Relaxed surfaces of CuAg2PS4 (Pmn21)

Miller indices refer to the conventional cell with roughly a = 7.4 Å, b = 6.8 Å, c = 6.4 Å. A slab's termination, or an adsorbate's site, needn't be the most stable one. Unless it was free, the lattice is the bulk crystal's, which may come from another functional.

A (110) slab (12 Ag, 6 Cu, 6 P and 24 S atoms), relaxed in r2SCAN with the first 16 atoms held:
48
Lattice="6.363 0 0 0 9.9992 0 0 0 28.3317" pbc="T T F"
Cu 3.231 4.125 12.196
Ag 6.2 2.095 12.448
S 0.919 4.393 12.474
S 3.697 1.897 12.604
Ag 3.019 7.78 13.159
S 0.515 7.617 13.351
S 4.261 5.544 13.668
P 6.309 5.652 13.779
P 3.127 1.398 14.553
S 1.079 1.506 14.664
S 3.697 9.432 14.981
Ag 6.2 9.27 15.173
S 0.515 5.153 15.728
S 4.101 2.657 15.857
Ag 3.019 4.956 15.883
Cu 0.05 2.925 16.135
S 0.879 9.694 7.261
S 3.638 7.031 7.639
Cu 2.983 9.191 7.867
Ag 5.963 7.689 7.965
S 0.538 2.858 8.2
S 4.273 0.935 8.282
P 6.35 0.942 8.635
Ag 2.894 2.897 8.886
P 3.138 6.654 9.598
S 1.092 6.67 9.75
Ag 0.017 4.328 10.123
S 3.863 4.768 10.117
S 0.459 0.379 10.613
Ag 3.005 0.365 10.576
S 4.046 8.024 10.872
Cu 6.351 8.147 11.115
Cu 3.17 8.903 17.217
S 0.864 9.025 17.46
S 3.641 6.671 17.719
Ag 6.187 6.685 17.756
S 0.682 2.282 18.215
Ag 3.199 2.723 18.209
S 4.274 0.38 18.582
P 6.319 0.396 18.733
Ag 6.076 4.153 19.445
P 3.169 6.109 19.697
S 1.091 6.115 20.05
S 3.719 4.192 20.132
Ag 2.782 9.36 20.367
Cu 6.164 7.859 20.464
S 0.457 0.019 20.693
S 4.06 7.355 21.071

A (120) slab (16 Ag, 8 Cu, 8 P and 32 S atoms), relaxed in r2SCAN:
64
Lattice="6.363 0 0 0 15.9796 0 0 0 27.9368" pbc="T T F"
S 3.59 3.639 7.235
Ag 5.883 4.292 7.725
S 0.904 6.344 7.726
Cu 3.008 5.63 8.15
S 3.607 0.608 8.702
P 3.081 2.6 8.945
S 1.017 2.667 9.041
S 4.286 7.184 9.074
P 0.003 7.079 9.425
Ag 5.914 0.615 9.501
S 0.558 9.025 9.678
Ag 2.929 8.855 10.306
S 3.721 13.168 10.327
S 3.997 3.501 10.598
Cu 3.572 15.426 10.663
Cu 6.308 3.613 10.83
Ag 6.018 13.771 10.868
Ag 3.021 5.855 11.021
S 0.461 5.879 11.094
S 1.099 15.749 11.282
Ag 0.103 9.839 12.001
S 3.933 10.251 12.043
P 3.238 12.226 12.11
S 1.191 12.206 12.254
S 4.307 0.441 12.621
P 6.357 0.575 12.835
Ag 3.004 2.674 12.77
S 0.492 2.592 12.912
Ag 6.236 7.001 13.322
S 3.711 6.759 13.387
S 4.196 13.124 13.708
Cu 3.328 9.015 13.905
Cu 0.146 13.221 14.032
S 1.014 9.113 14.229
Ag 3.054 15.235 14.615
S 0.529 15.478 14.55
S 3.673 3.665 15.025
P 3.175 5.682 15.102
Ag 6.185 3.583 15.167
S 1.126 5.816 15.316
S 4.373 10.031 15.683
P 0.057 10.011 15.826
S 0.751 11.985 15.894
Ag 3.284 12.397 15.936
S 4.281 6.487 16.655
S 3.643 0.378 16.842
Ag 6.202 0.402 16.916
Cu 3.126 2.644 17.107
Ag 2.837 8.466 17.069
S 0.815 2.756 17.338
Cu 0.39 6.81 17.274
S 0.54 9.068 17.61
Ag 6.111 13.382 17.631
S 3.739 13.211 18.259
Ag 2.732 5.642 18.436
P 3.184 15.157 18.512
S 4.199 3.59 18.895
S 1.105 15.052 18.863
P 6.263 3.657 18.992
S 0.426 5.649 19.234
Cu 6.19 0.627 19.787
Ag 2.701 1.965 20.212
S 4.086 15.892 20.211
S 0.408 2.618 20.702

A (010) slab (8 Ag, 4 Cu, 4 P and 16 S atoms), relaxed in r2SCAN:
32
Lattice="6.363 0 0 0 7.1964 0 0 0 25.8507" pbc="T T F"
S 3.63 1.916 7.034
S 3.63 5.28 7.034
Ag 5.93 1.579 7.758
Ag 5.93 5.618 7.758
P 3.142 3.598 8.157
Cu 3.527 0 8.293
S 1.084 3.598 8.349
S 1.082 0 8.957
S 4.119 3.598 9.995
Cu 0.086 3.598 10.414
S 4.309 0 10.483
P 6.358 0 10.718
Ag 3.033 1.986 11.621
Ag 3.033 5.21 11.621
S 0.524 1.729 11.755
S 0.524 5.467 11.755
S 3.706 1.869 14.096
S 3.706 5.328 14.096
Ag 6.215 1.612 14.23
Ag 6.215 5.584 14.23
P 3.177 3.598 15.133
Cu 3.267 0 15.437
S 1.127 3.598 15.368
S 0.937 0 15.856
S 4.264 3.598 16.894
S 4.265 0 17.502
Cu 0.345 3.598 17.558
P 6.324 0 17.694
Ag 2.748 2.019 18.093
Ag 2.748 5.177 18.093
S 0.448 1.682 18.817
S 0.448 5.514 18.817

A (210) slab (16 Ag, 8 Cu, 8 P and 32 S atoms), relaxed in r2SCAN with the first 22 atoms held:
64
Lattice="6.363 0 0 0 15.6387 0 0 0 28.1434" pbc="T T F"
P 6.309 1.064 11.428
S 3.697 12.769 11.515
Ag 6.2 4.937 11.593
S 0.515 1.214 13.434
Ag 3.019 9.046 13.355
P 3.127 12.919 13.52
Ag 3.019 1.076 13.645
Cu 3.231 5.275 13.611
S 0.515 8.953 13.589
S 1.079 13.057 13.592
S 0.919 5.618 13.789
S 4.101 14.529 14.355
Ag 6.2 3.432 14.498
Cu 0.05 14.872 14.532
S 4.261 7.09 14.552
P 6.309 7.227 14.623
S 3.697 11.194 14.554
S 3.697 3.294 14.709
Ag 6.2 11.101 14.788
S 0.515 7.377 16.629
Ag 3.019 15.209 16.55
P 3.127 3.444 16.715
S 1.011 8.98 7.114
S 0.977 12.221 7.1
S 4.433 10.718 7.71
Cu 3.184 8.884 7.812
P 0.129 10.616 8
S 3.652 6.679 8.33
Ag 5.969 7.402 8.37
Ag 0.482 13.832 8.722
Ag 3.153 10.709 9.914
S 0.62 10.588 10.096
P 3.12 6.888 10.298
S 0.476 2.727 10.377
S 1.072 6.887 10.42
S 0.865 14.999 10.722
Ag 2.831 3.032 10.891
S 4.041 8.553 11.126
S 4.242 1.016 11.163
Cu 3.032 14.859 11.166
Cu 6.355 8.713 11.286
S 3.772 5.217 11.4
Ag 6.209 12.559 11.39
S 0.591 14.93 16.744
Ag 3.027 7.587 16.753
Cu 3.173 11.434 16.857
S 1.061 3.492 16.981
Cu 6.213 5.287 16.978
S 0.86 11.593 17.018
Ag 6.013 1.476 17.252
S 4.047 5.147 17.422
S 4.254 13.26 17.724
S 3.658 1.781 17.767
P 6.302 13.258 17.845
S 3.802 9.559 18.047
Ag 6.335 9.437 18.229
Ag 3.663 6.315 19.422
Ag 2.787 12.745 19.774
S 0.47 13.468 19.813
P 3.311 9.531 20.143
Cu 0.002 11.263 20.332
S 1.252 9.429 20.434
S 4.159 7.926 21.043
S 4.193 11.167 21.03
